Relaxed structures from a DFT study of a Si dangling bond (backed by two C and one N) near the interface of nitrided SiO2 on 4H-SiC(11-20)

They can include metastable forms and reference structures, such as a clean host or a free molecule. Learned potentials proposed many of the starting structures, and made any amorphous part.

A reaction's end (C68H5N12O60Si107, net moment 1 μB), relaxed in r2SCAN:
252
Lattice="10.6618 0 0 0 10.0772 0 0.2082 1.0451 27.3764" pbc="T T T"
Si 2.633 0.181 0.604
C 2.722 2.14 0.565
Si 0.947 2.888 0.638
Si 8.014 0.407 0.727
Si 9.951 5.393 0.681
Si 6.197 7.822 0.71
C 6.301 9.696 0.701
Si 6.265 2.861 0.781
Si 4.586 5.295 0.779
Si 0.936 7.849 0.774
N 7.851 2.158 0.908
N 6.21 4.613 0.897
N 0.876 4.651 0.854
N 4.622 7.046 0.909
N 10.009 7.143 0.898
N 1.004 9.613 0.853
C 0.039 2.135 2.134
C 8.933 4.675 2.123
C 3.616 9.667 2.131
Si 0.073 0.246 2.172
Si 5.374 0.271 2.2
C 5.346 2.154 2.245
Si 3.581 2.753 2.204
Si 8.909 2.784 2.175
C 3.581 4.65 2.221
Si 1.818 5.28 2.205
Si 7.163 5.292 2.197
C 1.873 7.161 2.223
C 7.203 7.179 2.153
Si 3.644 7.761 2.21
Si 8.978 7.806 2.181
C 8.96 9.707 2.158
Si 2.718 0.226 3.713
Si 8.067 0.255 3.735
C 2.692 2.125 3.728
Si 0.916 2.759 3.724
C 0.933 4.652 3.749
Si 9.82 5.29 3.727
Si 6.297 7.806 3.734
C 0.936 9.694 3.742
C 6.284 9.698 3.729
C 8.062 2.158 3.75
Si 6.269 2.774 3.763
C 6.283 4.668 3.759
Si 4.493 5.282 3.763
C 4.515 7.183 3.768
C 9.828 7.191 3.75
Si 0.955 7.801 3.756
Si 0.058 0.246 5.285
Si 5.392 0.246 5.273
C 0.048 2.14 5.277
C 5.379 2.141 5.289
Si 3.598 2.758 5.277
Si 8.937 2.768 5.29
C 3.602 4.648 5.292
C 8.937 4.658 5.274
Si 1.824 5.28 5.287
Si 7.162 5.29 5.291
C 1.839 7.177 5.29
C 7.173 7.184 5.277
Si 3.618 7.803 5.292
Si 8.948 7.807 5.287
C 3.612 9.693 5.267
C 8.943 9.696 5.279
C 2.715 2.139 6.822
C 8.046 2.144 6.829
Si 0.938 2.763 6.819
Si 6.268 2.767 6.825
C 0.94 4.652 6.825
C 6.272 4.656 6.828
Si 4.494 5.283 6.827
Si 9.828 5.286 6.818
C 4.502 7.179 6.83
C 9.834 7.181 6.823
Si 0.949 7.803 6.824
Si 6.278 7.806 6.815
C 0.945 9.692 6.829
C 6.275 9.694 6.814
Si 2.721 10.323 6.816
Si 8.053 10.326 6.82
C 7.169 7.181 8.349
C 5.379 2.143 8.357
C 10.712 2.139 8.36
Si 3.603 2.764 8.366
Si 8.935 2.764 8.369
C 3.605 4.654 8.364
C 8.937 4.652 8.359
Si 1.828 5.283 8.361
Si 7.163 5.287 8.361
C 1.838 7.178 8.356
Si 3.613 7.804 8.366
Si 8.945 7.803 8.357
C 3.608 9.694 8.361
C 8.943 9.692 8.36
Si 5.386 10.326 8.351
Si 10.719 10.322 8.373
C 2.711 2.14 9.914
C 8.042 2.141 9.911
Si 0.931 2.758 9.905
Si 6.265 2.768 9.892
C 0.937 4.648 9.898
C 6.272 4.657 9.899
Si 4.497 5.286 9.898
Si 9.822 5.28 9.9
C 4.509 7.183 9.905
C 9.838 7.175 9.89
Si 0.955 7.799 9.893
Si 6.286 7.806 9.886
C 0.946 9.689 9.924
C 6.278 9.694 9.882
Si 2.722 10.321 9.91
Si 8.055 10.323 9.9
C 10.704 2.133 11.443
C 5.381 2.152 11.424
C 8.923 4.645 11.446
C 3.618 4.661 11.436
Si 1.832 5.272 11.43
Si 7.15 5.29 11.438
C 1.849 7.179 11.416
C 7.177 7.187 11.416
Si 3.63 7.804 11.45
Si 8.964 7.804 11.426
C 8.94 9.696 11.443
Si 5.398 10.328 11.414
Si 3.592 2.769 11.457
Si 8.919 2.751 11.463
C 3.611 9.7 11.457
Si 10.717 10.313 11.477
C 2.666 2.148 13.04
C 8.019 2.13 13.042
Si 0.89 2.725 13.012
Si 6.25 2.775 12.982
C 0.93 4.629 12.977
C 6.265 4.665 13.016
Si 4.48 5.293 12.998
Si 9.843 5.287 12.958
C 4.552 7.176 13.016
C 9.887 7.174 12.958
Si 0.995 7.792 12.974
Si 6.318 7.801 12.976
C 6.293 9.696 12.954
Si 2.705 10.341 13.007
Si 8.07 10.302 13.012
C 0.95 9.681 13.08
N 2.012 7.109 14.24
N 10.574 2.008 14.328
N 5.224 2.145 14.26
N 3.491 4.629 14.314
N 7.322 7.142 14.276
Si 1.88 5.374 14.412
Si 8.935 7.82 14.438
N 9.009 9.583 14.351
Si 5.347 10.459 14.374
Si 8.99 2.768 14.539
Si 3.642 2.876 14.471
C 8.996 4.671 14.544
Si 7.239 5.382 14.465
Si 3.588 7.824 14.48
C 3.65 9.69 14.484
Si 10.599 10.332 14.567
H 3.14 10.045 15.39
O 6.347 10.113 15.585
O 0.916 5.156 15.73
O 9.642 7.112 15.749
H 8.41 2.275 15.807
O 6.457 4.93 15.807
Si 9.975 5.501 15.915
O 4.181 7.318 15.906
O 3.141 2.522 15.998
O 0.442 9.895 16.084
O 4.15 4.68 17.13
Si 5.734 5.046 17.229
Si 6.39 10.01 17.167
Si 3.33 3.318 17.416
O 9.526 5.048 17.403
Si 4.633 7.59 17.431
O 5.129 9.116 17.627
O 7.768 9.325 17.592
Si 0.529 9.966 17.718
O 6.41 1.406 17.779
O 5.837 6.562 17.768
O 0.387 1.438 18.128
O 1.895 3.574 18.084
O 6.404 3.994 18.249
O 1.951 9.428 18.273
O 4.216 2.499 18.51
O 3.419 7.325 18.462
O 10.075 9.137 18.571
Si 5.825 2.56 18.716
Si 0.937 2.658 19.015
Si 9.86 5.016 18.983
Si 8.522 9.274 19.013
O 0.42 6.041 19.302
Si 2.739 8.496 19.344
O 10.311 3.532 19.442
O 7.882 8.018 19.802
O 8.605 5.484 19.904
O 8.264 10.585 19.943
O 3.938 9.296 20.069
O 6.302 2.325 20.226
O 1.803 2.154 20.279
O 1.782 7.89 20.504
Si 0.65 6.772 20.733
Si 8.424 6.854 20.772
Si 7.202 1.197 20.962
O 9.894 7.39 21.232
O 6.144 10.136 21.45
Si 4.559 9.773 21.477
Si 2.35 1.829 21.749
O 3.747 1.04 21.831
O 1.018 5.677 21.878
O 7.459 6.611 22.035
O 8.045 1.95 22.126
O 1.181 0.962 22.476
O 4.305 8.591 22.549
O 2.649 3.162 22.626
O 9.662 4.107 22.631
Si 8.313 3.267 23.04
O 6.989 4.207 22.95
Si 10.827 5.137 23.151
Si 6.837 5.787 23.3
O 5.304 6.303 23.568
H 2.583 6.739 23.642
Si 4.943 7.882 23.85
O 10.178 6.357 23.962
O 6.406 8.521 24.049
Si 1.033 10.832 24.073
Si 2.312 3.385 24.194
O 1.176 4.515 24.239
O 10.145 10.712 24.445
O 1.925 9.578 24.525
O 8.59 2.782 24.568
O 7.695 5.974 24.671
O 1.663 2.046 24.824
O 8.893 8.254 25.047
O 7.567 10.519 25.012
O 3.592 3.761 25.088
Si 9.103 6.654 25.112
Si 8.902 1.328 25.195
O 4.047 8.252 25.163
Si 7.437 8.93 25.195
Si 2.865 9.182 25.78
Si 4.04 4.003 26.619
O 9.545 6.123 26.577
O 6.91 8.401 26.623
O 3.396 10.506 26.619
O 9.172 1.319 26.782
O 5.593 3.483 26.828
H 0.412 3.623 26.779
O 4.11 5.631 26.845
O 1.898 8.376 26.8
H 5.97 11.088 27.187

A reaction's end (C68H5N12O60Si107, net moment 1 μB), relaxed in r2SCAN:
252
Lattice="10.6618 0 0 0 10.0772 0 0.2082 1.0451 27.3764" pbc="T T T"
Si 2.642 0.171 0.607
C 2.753 2.128 0.573
Si 8.014 0.402 0.732
Si 0.98 2.891 0.658
Si 9.948 5.401 0.691
Si 6.201 7.816 0.721
C 6.303 9.69 0.711
Si 6.277 2.858 0.793
Si 4.593 5.288 0.784
Si 0.938 7.849 0.784
N 7.861 2.153 0.918
N 6.217 4.61 0.907
N 0.877 4.661 0.858
N 4.626 7.04 0.915
N 10.013 7.149 0.915
N 1.01 9.613 0.859
C 0.045 2.132 2.144
C 8.938 4.674 2.133
C 3.623 9.663 2.137
Si 0.079 0.244 2.179
Si 5.38 0.267 2.209
Si 3.594 2.75 2.214
Si 8.917 2.783 2.183
C 3.587 4.647 2.226
Si 1.824 5.282 2.212
Si 7.169 5.29 2.208
C 1.88 7.163 2.232
C 7.208 7.177 2.164
Si 3.651 7.758 2.218
Si 8.982 7.808 2.193
C 8.965 9.708 2.163
C 5.358 2.151 2.257
Si 2.723 0.223 3.719
Si 8.073 0.255 3.742
C 2.699 2.123 3.734
Si 0.925 2.759 3.732
Si 9.825 5.289 3.735
Si 6.302 7.804 3.743
C 0.942 9.693 3.749
C 6.291 9.696 3.737
C 8.071 2.158 3.759
Si 6.279 2.773 3.773
C 0.939 4.651 3.755
C 6.289 4.666 3.769
Si 4.499 5.28 3.77
C 4.521 7.18 3.776
C 9.834 7.191 3.76
Si 0.961 7.801 3.765
Si 0.064 0.246 5.291
Si 5.398 0.245 5.28
C 0.055 2.14 5.286
C 5.386 2.14 5.297
Si 3.604 2.756 5.284
Si 8.944 2.768 5.298
C 3.607 4.646 5.298
C 8.943 4.657 5.282
Si 1.83 5.279 5.294
Si 7.168 5.289 5.299
C 1.845 7.176 5.298
C 7.179 7.183 5.286
Si 3.623 7.802 5.299
Si 8.953 7.807 5.296
C 3.617 9.691 5.273
C 8.949 9.695 5.286
C 2.72 2.139 6.828
C 8.052 2.143 6.837
Si 0.944 2.763 6.827
Si 6.274 2.767 6.832
C 0.945 4.651 6.832
C 6.277 4.656 6.835
Si 4.499 5.282 6.834
Si 9.833 5.286 6.826
C 4.507 7.179 6.837
C 9.839 7.18 6.831
Si 0.954 7.803 6.831
Si 6.283 7.805 6.822
C 0.95 9.691 6.835
C 6.28 9.693 6.821
Si 2.726 10.322 6.822
Si 8.058 10.326 6.826
C 5.383 2.143 8.363
C 10.717 2.139 8.367
Si 3.607 2.764 8.372
Si 8.94 2.764 8.376
C 3.609 4.653 8.37
C 8.942 4.652 8.366
Si 1.833 5.283 8.368
Si 7.167 5.287 8.368
C 1.842 7.178 8.363
C 7.174 7.181 8.356
Si 3.618 7.804 8.373
Si 8.95 7.803 8.365
C 3.613 9.694 8.366
C 8.947 9.692 8.366
Si 5.391 10.326 8.357
Si 10.723 10.322 8.379
C 2.714 2.14 9.919
C 8.046 2.141 9.917
Si 0.935 2.759 9.911
Si 6.269 2.768 9.899
C 0.941 4.648 9.905
C 6.276 4.657 9.905
Si 4.501 5.286 9.904
Si 9.826 5.28 9.907
C 4.513 7.183 9.911
C 9.842 7.176 9.897
Si 0.958 7.8 9.899
Si 6.289 7.806 9.892
C 0.95 9.689 9.929
C 6.281 9.694 9.886
Si 2.726 10.321 9.915
Si 8.059 10.324 9.906
C 10.706 2.134 11.448
C 5.384 2.153 11.43
C 3.621 4.662 11.441
Si 1.835 5.272 11.436
Si 7.153 5.291 11.444
C 1.852 7.18 11.423
C 7.181 7.187 11.423
Si 8.968 7.804 11.433
C 8.943 9.696 11.448
Si 5.401 10.328 11.418
Si 3.595 2.77 11.462
Si 8.922 2.751 11.47
C 8.926 4.646 11.453
Si 3.633 7.804 11.455
C 3.614 9.701 11.461
Si 10.72 10.314 11.482
C 2.667 2.149 13.042
C 8.021 2.131 13.048
Si 0.892 2.727 13.017
Si 6.252 2.776 12.987
C 0.932 4.63 12.984
C 6.267 4.666 13.022
Si 4.482 5.295 13.003
Si 9.845 5.288 12.966
C 4.555 7.177 13.02
C 9.89 7.175 12.965
Si 0.997 7.793 12.98
Si 6.321 7.802 12.981
C 6.295 9.697 12.956
Si 2.707 10.341 13.01
Si 8.072 10.303 13.017
C 0.953 9.682 13.084
N 2.015 7.11 14.246
N 10.576 2.01 14.331
N 5.224 2.147 14.264
N 3.492 4.63 14.318
N 7.324 7.143 14.282
Si 1.882 5.375 14.419
Si 8.937 7.822 14.445
N 9.012 9.584 14.355
Si 5.347 10.46 14.373
Si 8.992 2.77 14.545
Si 3.641 2.878 14.472
Si 7.241 5.383 14.472
Si 3.591 7.825 14.484
C 3.65 9.691 14.487
C 8.998 4.673 14.552
Si 10.601 10.334 14.569
H 3.141 10.047 15.393
O 6.349 10.111 15.58
O 0.917 5.158 15.737
H 8.413 2.274 15.813
O 6.459 4.93 15.813
O 9.643 7.114 15.757
Si 9.976 5.502 15.925
O 4.188 7.318 15.908
O 3.132 2.523 15.995
O 0.446 9.902 16.086
O 4.149 4.679 17.13
Si 5.732 5.044 17.234
Si 6.397 10.009 17.16
Si 3.326 3.318 17.413
O 9.527 5.051 17.415
Si 4.637 7.591 17.433
O 5.141 9.114 17.628
O 7.78 9.328 17.573
Si 0.533 9.975 17.719
O 6.414 1.407 17.769
O 5.836 6.558 17.776
O 0.383 1.445 18.134
O 1.894 3.578 18.087
O 6.399 3.99 18.254
O 1.958 9.442 18.269
O 4.211 2.489 18.498
O 3.417 7.332 18.46
O 10.082 9.139 18.568
Si 5.818 2.553 18.709
Si 0.941 2.661 19.022
Si 9.865 5.023 18.995
Si 8.526 9.27 18.998
O 0.418 6.058 19.305
Si 2.743 8.507 19.34
O 10.321 3.542 19.457
O 7.882 8.01 19.775
O 8.615 5.484 19.93
O 8.254 10.576 19.928
O 3.948 9.305 20.058
O 6.28 2.307 20.22
O 1.814 2.152 20.279
O 1.781 7.91 20.501
Si 0.646 6.795 20.735
Si 8.425 6.871 20.772
Si 7.198 1.191 20.95
O 9.891 7.42 21.228
Si 4.56 9.765 21.475
O 6.146 10.131 21.462
O 3.74 1.021 21.844
Si 2.353 1.827 21.753
O 1.009 5.703 21.88
O 7.454 6.656 22.037
O 8.06 1.965 22.083
O 1.17 0.981 22.479
O 4.293 8.566 22.527
O 2.669 3.157 22.625
O 9.704 4.076 22.7
O 7.005 4.237 22.882
Si 8.306 3.27 23.017
Si 0.194 5.15 23.171
Si 6.832 5.801 23.281
O 5.289 6.29 23.552
Si 4.915 7.866 23.839
O 10.18 6.353 23.983
O 6.367 8.508 24.069
Si 0.997 10.873 24.076
Si 2.341 3.403 24.191
O 1.28 4.6 24.225
O 10.101 10.762 24.419
O 8.444 2.755 24.547
O 1.874 9.614 24.547
O 7.687 5.969 24.66
O 1.623 2.095 24.819
O 8.87 8.26 25.019
O 7.519 10.501 25.02
O 3.632 3.722 25.093
Si 9.088 6.662 25.112
O 3.973 8.218 25.122
Si 8.841 1.328 25.184
Si 7.411 8.915 25.201
H 9.849 3.793 25.817
Si 2.833 9.18 25.772
H 10.47 3.693 26.234
Si 4.065 3.989 26.623
O 9.513 6.173 26.595
O 6.913 8.381 26.637
O 3.393 10.492 26.617
O 9.141 1.307 26.768
O 5.617 3.475 26.837
O 4.124 5.618 26.849
O 1.884 8.371 26.805
H 5.973 11.082 27.196

A reaction's end (C68H5N12O60Si107, net moment 1 μB), relaxed in r2SCAN:
252
Lattice="10.6618 0 0 0 10.0772 0 0.2082 1.0451 27.3764" pbc="T T T"
Si 2.638 0.174 0.605
C 2.725 2.138 0.554
Si 0.932 2.874 0.603
Si 8.009 0.401 0.733
Si 9.957 5.386 0.691
Si 6.197 7.819 0.716
C 6.298 9.692 0.708
Si 6.267 2.857 0.783
Si 4.587 5.29 0.782
Si 0.94 7.825 0.786
N 7.852 2.152 0.909
N 6.212 4.609 0.901
N 0.88 4.654 0.875
N 4.623 7.042 0.912
N 10.01 7.137 0.908
N 1.016 9.584 0.881
C 0.036 2.132 2.123
C 8.933 4.67 2.13
C 3.619 9.662 2.135
Si 0.072 0.239 2.183
Si 5.374 0.267 2.206
C 5.345 2.15 2.245
Si 3.58 2.752 2.201
Si 8.91 2.781 2.177
C 3.585 4.646 2.226
Si 1.821 5.274 2.217
Si 7.164 5.287 2.202
C 1.879 7.153 2.236
C 7.204 7.174 2.157
Si 3.647 7.756 2.216
Si 8.979 7.801 2.186
C 8.96 9.702 2.161
Si 2.718 0.223 3.716
Si 8.068 0.252 3.74
C 2.692 2.122 3.727
Si 0.917 2.758 3.719
Si 9.821 5.285 3.732
Si 6.298 7.802 3.738
C 0.937 9.69 3.75
C 6.285 9.694 3.734
C 8.062 2.154 3.753
Si 6.269 2.771 3.765
C 0.934 4.648 3.759
C 6.284 4.664 3.764
Si 4.495 5.278 3.767
C 4.518 7.179 3.773
C 9.83 7.187 3.756
Si 0.957 7.796 3.763
Si 0.059 0.243 5.29
Si 5.393 0.243 5.277
C 0.049 2.137 5.275
C 5.38 2.138 5.292
Si 3.598 2.755 5.277
Si 8.937 2.765 5.292
C 3.603 4.644 5.296
C 8.938 4.654 5.279
Si 1.825 5.276 5.293
Si 7.163 5.286 5.295
C 1.841 7.174 5.296
C 7.175 7.181 5.282
Si 3.619 7.8 5.296
Si 8.949 7.803 5.292
C 3.612 9.69 5.27
C 8.944 9.692 5.283
C 2.715 2.136 6.824
C 8.047 2.141 6.832
Si 0.939 2.76 6.82
Si 6.269 2.764 6.828
C 0.94 4.648 6.831
C 6.273 4.653 6.832
Si 4.495 5.28 6.831
Si 9.829 5.283 6.823
C 4.503 7.177 6.835
C 9.835 7.178 6.827
Si 0.95 7.8 6.829
Si 6.279 7.803 6.819
C 0.946 9.689 6.833
C 6.276 9.691 6.818
Si 2.721 10.32 6.82
Si 8.054 10.323 6.824
C 5.38 2.14 8.36
C 10.713 2.136 8.362
Si 3.603 2.762 8.369
Si 8.936 2.761 8.372
C 8.938 4.65 8.363
C 3.606 4.651 8.368
Si 1.829 5.28 8.366
Si 7.163 5.285 8.365
C 1.839 7.176 8.361
C 7.17 7.178 8.353
Si 3.614 7.802 8.37
Si 8.946 7.801 8.361
C 3.609 9.692 8.364
C 8.944 9.69 8.364
Si 5.387 10.323 8.354
Si 10.72 10.32 8.377
C 2.712 2.138 9.917
C 8.043 2.139 9.915
Si 0.932 2.756 9.907
Si 6.266 2.766 9.896
C 0.938 4.645 9.902
C 6.273 4.655 9.903
Si 4.498 5.284 9.902
Si 9.823 5.277 9.905
C 4.51 7.181 9.909
C 9.839 7.173 9.894
Si 0.956 7.797 9.897
Si 6.287 7.804 9.89
C 0.947 9.687 9.928
C 6.278 9.692 9.885
Si 2.723 10.319 9.914
Si 8.056 10.321 9.904
C 10.705 2.131 11.446
C 5.382 2.151 11.428
C 3.619 4.66 11.44
Si 1.833 5.27 11.434
Si 7.151 5.289 11.442
C 1.85 7.177 11.42
C 7.178 7.185 11.42
Si 8.966 7.802 11.43
C 8.941 9.694 11.447
Si 5.399 10.326 11.418
Si 8.92 2.749 11.467
Si 3.593 2.767 11.46
C 8.924 4.643 11.451
Si 3.631 7.802 11.453
C 3.612 9.699 11.46
Si 10.718 10.311 11.48
C 2.667 2.147 13.044
C 8.02 2.128 13.046
Si 0.891 2.724 13.015
Si 6.251 2.773 12.985
C 0.931 4.628 12.982
C 6.266 4.663 13.021
Si 4.481 5.292 13.002
Si 9.844 5.285 12.963
C 4.554 7.175 13.019
C 9.889 7.173 12.963
Si 0.996 7.791 12.978
Si 6.32 7.8 12.979
C 6.294 9.695 12.957
Si 2.707 10.339 13.01
Si 8.071 10.301 13.015
C 0.952 9.679 13.083
N 2.014 7.108 14.244
N 10.575 2.007 14.33
N 5.225 2.145 14.262
N 3.492 4.628 14.318
N 7.323 7.141 14.28
Si 1.882 5.373 14.416
Si 8.937 7.819 14.442
N 9.011 9.582 14.354
Si 5.349 10.458 14.377
Si 8.991 2.767 14.543
Si 3.643 2.876 14.474
Si 7.24 5.382 14.47
Si 3.59 7.823 14.484
C 3.651 9.689 14.488
C 8.997 4.67 14.55
Si 10.6 10.331 14.569
H 3.141 10.044 15.393
O 6.351 10.117 15.587
O 0.918 5.156 15.735
H 8.412 2.272 15.811
O 6.46 4.93 15.813
O 9.644 7.112 15.753
Si 9.978 5.501 15.921
O 4.184 7.318 15.91
O 3.144 2.521 16.002
O 0.444 9.896 16.085
O 4.153 4.681 17.133
Si 5.737 5.048 17.235
Si 6.396 10.014 17.169
Si 3.333 3.32 17.419
O 9.534 5.054 17.414
Si 4.637 7.594 17.434
O 5.137 9.118 17.628
O 7.776 9.333 17.593
Si 0.531 9.973 17.719
O 6.413 1.409 17.783
O 5.838 6.563 17.775
O 0.382 1.446 18.123
O 1.897 3.577 18.085
O 6.405 3.997 18.256
O 1.958 9.443 18.271
O 4.218 2.501 18.514
O 3.42 7.335 18.464
O 10.082 9.143 18.576
Si 5.827 2.562 18.721
Si 0.94 2.659 19.014
Si 9.869 5.022 18.994
Si 8.527 9.278 19.016
O 0.429 6.047 19.316
Si 2.744 8.511 19.343
O 10.32 3.538 19.452
O 7.886 8.02 19.799
O 8.614 5.489 19.916
O 8.267 10.586 19.949
O 3.947 9.309 20.065
O 6.303 2.325 20.231
O 1.811 2.144 20.271
O 1.782 7.913 20.503
Si 0.657 6.791 20.742
Si 8.429 6.863 20.776
Si 7.207 1.201 20.969
O 9.897 7.403 21.237
Si 4.563 9.774 21.48
O 6.149 10.142 21.463
Si 2.353 1.828 21.744
O 3.749 1.036 21.842
O 1.036 5.712 21.897
O 7.461 6.627 22.039
O 8.057 1.961 22.125
O 1.18 0.964 22.468
O 4.302 8.58 22.539
O 2.653 3.168 22.61
O 9.686 4.114 22.645
O 7.005 4.219 22.942
Si 8.328 3.278 23.039
Si 0.184 5.155 23.162
Si 6.839 5.796 23.299
O 5.301 6.301 23.561
Si 4.938 7.879 23.845
O 10.181 6.361 23.979
O 6.392 8.526 24.058
Si 1.029 10.84 24.065
Si 2.331 3.395 24.18
O 1.214 4.543 24.237
O 10.142 10.729 24.441
O 1.906 9.581 24.53
O 8.587 2.791 24.571
O 7.691 5.984 24.674
O 1.669 2.058 24.801
O 8.887 8.262 25.045
O 7.558 10.524 24.997
O 3.614 3.752 25.079
Si 9.099 6.662 25.121
O 4.008 8.222 25.139
Si 8.89 1.332 25.188
Si 7.431 8.935 25.196
Si 2.849 9.169 25.776
Si 4.048 3.999 26.614
O 9.536 6.135 26.588
O 6.908 8.407 26.625
O 3.387 10.492 26.617
H 0.365 3.903 26.7
O 9.153 1.304 26.778
O 5.601 3.479 26.827
O 4.115 5.627 26.845
O 1.891 8.363 26.803
H 0.694 2.297 27.079
H 5.968 11.084 27.193
